Relaxed surfaces of In2TeO6 (P312)

Miller indices refer to the conventional cell with roughly a = 5.3 Å, c = 4.6 Å. A slab's termination, or an adsorbate's site, needn't be the most stable one. Unless it was free, the lattice is the bulk crystal's, which may come from another functional.

A (0001) slab (12 In, 36 O and 6 Te atoms), relaxed in r2SCAN:
54
Lattice="5.304 0 0 0 9.1869 0 0 0 28.02" pbc="T T F"
O 3.255 0.083 8.244
O 1.073 1.645 8.207
O 0.963 7.404 8.238
O 3.529 2.785 8.272
O 0.802 4.726 8.332
O 3.815 6.309 8.306
In 5.272 9.146 8.55
Te 2.642 1.584 9.343
In 5.279 3.139 9.314
Te 0.031 6.062 9.329
In 2.681 7.558 9.472
O 1.688 0.146 10.329
O 4.348 1.352 10.346
O 4.653 7.734 10.358
O 1.831 2.901 10.491
O 4.462 4.758 10.521
O 1.581 6.129 10.556
In 2.635 4.585 11.651
In 0.013 0.007 11.836
O 3.43 0.134 12.923
O 1.048 1.539 12.927
O 3.451 2.91 12.901
O 0.819 4.738 12.942
O 3.698 6.149 12.93
O 0.821 7.53 12.962
Te 2.652 1.535 14.019
In 5.292 3.067 13.969
Te 0 6.129 14.001
In 2.664 7.661 14.051
O 1.833 0.144 15.078
O 4.258 1.555 15.09
O 1.831 2.937 15.058
O 4.527 4.728 15.097
O 1.604 6.132 15.093
O 4.505 7.503 15.119
In 2.639 4.6 16.184
In 0.017 9.179 16.369
O 3.494 0.165 17.499
O 1.071 1.535 17.464
O 0.821 7.494 17.529
O 3.303 3.141 17.662
O 0.964 4.739 17.691
O 3.608 5.946 17.674
In 5.275 2.965 18.548
Te 2.621 1.468 18.691
Te 0.01 6.177 18.677
In 2.677 7.733 18.706
In 2.685 4.553 19.47
O 1.85 0.133 19.688
O 4.141 1.716 19.714
O 4.427 7.378 19.748
O 1.689 2.811 19.782
O 4.701 4.677 19.776
O 1.579 6.239 19.813

A (0001) slab (6 In, 18 O and 3 Te atoms), relaxed in r2SCAN with the first 9 atoms held:
27
Lattice="5.304 0 0 -2.652 4.5934 0 0 0 26.8139" pbc="T T F"
O 3.459 0.135 11.73
O 1.04 1.531 11.73
O 3.458 2.928 11.73
Te 2.652 1.531 12.804
In 0 3.062 12.804
O 1.845 0.135 13.878
O 4.264 1.531 13.878
O 1.846 2.928 13.878
In 0 0 15.084
O 3.405 0.185 7.16
O 1.11 1.552 7.16
O 3.442 2.856 7.16
In 0 3.062 8.052
Te 2.652 1.531 8.253
O 1.852 0.103 9.328
O 4.288 1.553 9.328
O 1.815 2.938 9.328
In 0 0 10.442
O 3.515 0.15 16.395
O 1.024 1.474 16.395
O 3.416 2.969 16.395
Te 2.652 1.531 17.437
In 0 3.062 17.375
O 1.955 0.118 18.576
O 4.225 1.635 18.576
O 1.776 2.841 18.576
In 0 0 19.556

A (10-11) slab (8 In, 24 O and 4 Te atoms), relaxed in r2SCAN with the first 15 atoms held:
36
Lattice="5.304 0 0 2.652 6.4725 0 0 0 26.5571" pbc="T T F"
In 5.304 3.78 11.073
O 1.04 1.936 11.39
In 0 0 11.613
O 1.846 4.441 11.93
Te 2.652 2.693 12.152
O 3.459 0.946 12.373
O 4.264 3.449 12.915
O 3.458 6.14 13.642
O 1.845 2.459 13.898
In 2.652 0.52 14.31
O 6.344 5.149 14.627
In 5.304 3.213 14.849
O 4.498 1.181 15.167
Te 2.652 5.906 15.388
O 3.459 4.158 15.61
O 6.223 6.061 7.214
O 4.241 2.526 7.397
In 5.177 0.785 7.882
O 3.634 5.289 8.064
In 2.705 3.319 8.472
O 1.802 1.249 8.577
Te 5.282 5.936 8.823
O 6.08 4.117 9.104
O 4.21 0.207 9.738
O 3.472 2.898 10.448
O 4.456 5.683 10.603
O 1.61 0.2 16.147
O 6.248 2.886 16.83
O 7.181 5.71 17.168
In 2.797 3.828 17.673
In 5.304 6.429 17.983
O 3.781 1.899 18.201
O 4.629 4.41 18.504
Te 5.561 2.579 18.56
O 0.986 0.886 18.931
O 1.623 3.517 19.419

A (11-22) slab (12 In, 36 O and 6 Te atoms), relaxed in r2SCAN:
54
Lattice="6.9947 0 0 0 9.1869 0 0 0 25.6649" pbc="T T F"
O 0.34 0.124 7.242
O 2.776 7.659 8.033
O 2.441 1.585 8.244
In 0.823 7.593 8.467
Te 0.636 1.343 8.609
O 5.603 1.503 8.646
In 3.992 9.177 8.561
O 5.182 4.76 8.831
O 5.597 7.511 8.774
O 0.56 3.028 9.536
O 0.476 5.977 9.792
O 0.628 0.067 9.995
In 5.421 3.09 10.03
Te 5.473 6.11 10.08
In 1.963 4.577 10.401
O 3.504 6.126 10.413
O 3.406 0.183 10.643
O 3.345 2.966 10.626
O 5.609 4.726 11.493
O 5.578 7.488 11.469
O 5.422 1.614 11.66
In 3.483 7.643 11.891
Te 3.509 1.572 11.963
In 6.922 0.009 12.064
O 1.582 1.566 12.229
O 1.371 7.529 12.341
O 1.329 4.72 12.415
O 3.654 0.126 13.249
O 3.613 2.936 13.324
O 3.402 6.159 13.436
In 5.056 4.603 13.601
Te 1.475 6.165 13.702
In 1.501 3.05 13.774
O 6.556 6.207 14.005
O 6.37 0.133 14.172
O 6.4 2.894 14.196
O 1.578 4.776 15.022
O 1.639 7.559 15.039
O 1.479 1.533 15.252
In 3.021 9.17 15.264
Te 6.505 1.516 15.585
In 6.558 7.683 15.635
O 4.356 4.661 15.67
O 4.508 1.384 15.873
O 4.424 7.622 16.128
O 6.797 0.167 16.834
O 6.382 2.918 16.891
O 6.375 6.096 17.019
In 0.992 4.584 17.104
Te 4.348 5.937 17.056
In 4.161 2.999 17.198
O 2.542 6.178 17.421
O 2.208 3.065 17.632
O 4.644 4.717 18.423

A (10-12) slab (12 In, 36 O and 6 Te atoms), relaxed in r2SCAN with the first 21 atoms held:
54
Lattice="5.304 0 0 0 10.2563 0 0 0 27.0963" pbc="T T F"
O 3.458 3.159 11.255
In 0 0 11.476
O 1.612 6.977 11.757
O 1.04 1.907 11.876
In 0 3.757 12.157
O 4.497 5.727 12.378
O 3.459 0.657 12.496
Te 2.652 2.385 12.837
O 1.846 4.114 13.178
O 0.806 9.3 13.297
In 2.652 6.142 13.518
O 4.264 2.862 13.8
O 3.692 8.049 13.918
In 2.652 9.899 14.199
O 1.845 1.612 14.42
O 0.807 6.799 14.538
Te 0 8.527 14.88
O 4.498 -0.001 15.221
O 3.458 5.186 15.339
In 0 2.027 15.56
O 1.612 9.004 15.842
O 3.576 1.022 6.996
O 0.966 0.11 7.424
In 5.128 2.075 7.992
O 4.225 3.827 8.153
O 3.192 8.805 8.207
Te 2.577 0.44 8.442
In 5.24 8.928 8.517
O 1.765 2.162 8.872
O 0.843 7.124 9.116
O 4.253 0.613 9.528
In 2.746 4.08 9.496
O 3.685 6.063 9.804
O 1.563 9.792 9.975
In 2.611 7.881 10.114
O 0.828 4.719 10.374
Te 0.011 6.426 10.776
O 4.571 8.298 10.841
O 1.091 3.925 15.972
In 0.018 5.753 16.328
O 4.487 7.75 16.407
O 3.559 2.62 16.67
Te 2.707 4.379 17.009
O 0.878 1.051 17.313
O 1.842 6.155 17.314
In 2.603 8.105 17.533
O 4.2 5.063 17.9
O 3.696 9.826 18.093
In 2.746 1.708 18.57
O 1.974 3.627 18.555
O 0.803 8.591 18.599
Te 0.146 0.081 18.767
O 4.5 1.424 19.645
O 1.603 0.509 19.866
